Relaxed surfaces of Fe13Ga3 (Amm2)

Miller indices refer to the conventional cell with roughly a = 8.2 Å, b = 5.7 Å, c = 8.2 Å. A slab's termination, or an adsorbate's site, needn't be the most stable one. Unless it was free, the lattice is the bulk crystal's, which may come from another functional.

A (100) slab (26 Fe and 6 Ga atoms, net moment 68.7 μB), relaxed in r2SCAN with the first 16 atoms held:
32
Lattice="5.0343 0 0 -1.805 4.6996 0 0 0 28.4935" pbc="T T F"
Fe 1.71 2.284 11.164
Fe -0.796 2.387 11.164
Fe 0.716 4.587 11.164
Fe -1.793 4.691 11.164
Fe 0.843 1.147 13.19
Ga 3.381 1.136 13.167
Fe -0.078 3.513 13.236
Fe 2.461 3.502 13.19
Fe 2.316 0.122 15.258
Fe 4.884 0.103 15.258
Ga 1.391 2.503 15.258
Fe 3.946 2.494 15.258
Fe 0.843 1.147 17.326
Ga 3.381 1.136 17.349
Fe -0.078 3.513 17.28
Fe 2.461 3.502 17.326
Ga 1.4 2.497 6.797
Fe 4.866 0.116 7.096
Fe 2.31 0.129 7.157
Fe 3.937 2.497 7.157
Fe 0.85 1.166 9.08
Fe -0.078 3.513 9.108
Fe 2.446 3.488 9.08
Ga 3.384 1.134 9.214
Fe 1.698 2.292 19.323
Fe -1.784 4.685 19.317
Fe -0.817 2.361 19.386
Fe 0.732 4.616 19.386
Fe 0.87 1.138 21.266
Fe 2.479 3.48 21.266
Fe -0.037 3.485 21.37
Ga 3.388 1.131 21.58

A (011) slab (39 Fe and 9 Ga atoms, net moment 103.5 μB), relaxed in r2SCAN with the first 16 atoms held:
48
Lattice="5.0343 0 0 0 8.1879 0 0 0 27.1018" pbc="T T F"
Ga 1.653 2.003 11.781
Fe 4.192 2.026 11.77
Ga 1.653 6.185 11.781
Fe 4.192 6.162 11.77
Fe 0.151 4.094 12.813
Fe 2.718 4.094 12.794
Fe 5.022 0 12.925
Fe 2.514 0 13.029
Fe 0.769 2.026 14.114
Fe 3.308 2.072 14.103
Fe 3.308 6.116 14.103
Fe 0.769 6.162 14.114
Ga 1.838 4.094 15.113
Fe 4.318 4.094 15.122
Fe 4.026 0 15.229
Fe 1.519 0 15.332
Ga 3.475 2.041 7.104
Ga 3.475 6.147 7.104
Fe 0.94 2.03 7.207
Fe 0.94 6.157 7.207
Fe 4.65 4.094 8.02
Fe 1.925 0 8.215
Fe 4.484 0 8.184
Fe 2.042 4.094 8.15
Fe 2.581 2.01 9.426
Fe 0.1 2.064 9.435
Fe 0.1 6.124 9.435
Fe 2.581 6.178 9.426
Ga 3.675 4.094 10.375
Fe 0.807 0 10.539
Fe 1.113 4.094 10.453
Fe 3.342 0 10.627
Fe 2.374 2.024 16.45
Fe 2.374 6.164 16.45
Ga 4.858 2.004 16.509
Ga 4.858 6.184 16.509
Fe 0.88 4.094 17.519
Fe 3.347 4.094 17.493
Fe 3.227 0 17.6
Fe 0.728 0 17.708
Fe 1.448 2.077 18.783
Fe 1.448 6.111 18.783
Fe 3.913 2.048 18.887
Fe 3.913 6.14 18.887
Fe 2.51 4.094 19.726
Fe 2.441 0 19.821
Fe 4.926 0 19.909
Ga 5.023 4.094 19.891

A (001) slab (39 Fe and 9 Ga atoms, net moment 102.9 μB), relaxed in r2SCAN with the first 16 atoms held:
48
Lattice="5.7022 0 0 0 8.1879 0 0 0 24.8527" pbc="T T F"
Ga 2.851 4.094 11.219
Fe 0 4.094 11.308
Fe 0 0 11.505
Fe 1.423 2.026 11.535
Fe 4.28 2.026 11.535
Fe 1.423 6.162 11.535
Fe 4.28 6.162 11.535
Fe 2.851 0 11.607
Fe 1.412 4.094 13.33
Fe 4.29 4.094 13.33
Fe 1.335 0 13.631
Fe 4.367 0 13.631
Ga 2.851 2.003 13.634
Fe 0 2.072 13.585
Fe 0 6.116 13.585
Ga 2.851 6.185 13.634
Ga 0 4.094 6.82
Fe 2.851 4.094 7.198
Fe 2.851 0 7.434
Fe 1.455 2.036 7.411
Fe 4.247 2.036 7.411
Fe 1.455 6.152 7.411
Fe 4.247 6.152 7.411
Fe 0 0 7.538
Fe 1.42 4.094 9.15
Fe 4.282 4.094 9.15
Fe 2.851 2.074 9.447
Fe 2.851 6.114 9.447
Fe 1.495 0 9.49
Fe 4.207 0 9.49
Ga 0 2.015 9.491
Ga 0 6.172 9.491
Ga 0 4.094 15.369
Fe 2.851 4.094 15.451
Fe 2.851 0 15.614
Fe 0 0 15.698
Fe 1.424 2.047 15.703
Fe 4.278 2.047 15.703
Fe 1.424 6.141 15.703
Fe 4.278 6.141 15.703
Fe 1.444 4.094 17.466
Fe 4.259 4.094 17.466
Fe 1.468 0 17.63
Fe 4.234 0 17.63
Fe 2.851 2.074 17.69
Fe 2.851 6.114 17.69
Ga 0 2.028 17.961
Ga 0 6.16 17.961

A (111) slab (39 Fe and 9 Ga atoms, net moment 103.6 μB), relaxed in r2SCAN with the first 16 atoms held:
48
Lattice="5.0343 0 0 1.805 9.4407 0 0 0 24.5201" pbc="T T F"
Ga 3.643 4.797 11.146
Fe 1.089 4.792 11.154
Ga 1.653 2.302 11.291
Fe 4.192 2.328 11.293
Fe 2.574 7.087 11.309
Fe 5.113 7.053 11.277
Fe 6.827 9.437 11.286
Fe 4.319 9.385 11.377
Fe 2.718 3.611 13.211
Fe 5.185 3.602 13.227
Fe 0.769 1.161 13.327
Fe 3.308 1.206 13.339
Fe 5.831 8.29 13.285
Ga 1.653 5.93 13.373
Fe 4.192 5.915 13.352
Fe 3.324 8.238 13.374
Ga 5.617 7.201 6.916
Ga 3.338 4.524 7.039
Fe 3.079 6.994 7.205
Fe 2.671 0.034 7.261
Fe 1.775 2.385 7.271
Fe 5.855 4.723 7.298
Fe 1.954 9.355 7.311
Fe 4.303 2.241 7.351
Fe 4.482 5.926 9.036
Fe 0.827 1.177 9.216
Fe 1.937 5.927 9.153
Fe 3.343 1.132 9.314
Fe 2.586 3.507 9.259
Fe 5.113 3.532 9.286
Ga 3.501 8.271 9.319
Fe 6.025 8.251 9.275
Ga 1.817 2.472 15.187
Fe 4.305 2.46 15.306
Fe 3.301 4.727 15.34
Fe 2.351 0.006 15.387
Fe 5.791 4.749 15.419
Fe 2.505 7.064 15.442
Fe 5.016 7.114 15.356
Ga 6.643 9.392 15.355
Fe 0.831 1.327 17.205
Fe 3.333 1.279 17.252
Fe 2.427 3.624 17.343
Fe 4.045 5.982 17.316
Fe 3.215 8.342 17.339
Fe 1.538 5.923 17.41
Fe 5.717 8.252 17.428
Ga 4.908 3.623 17.695
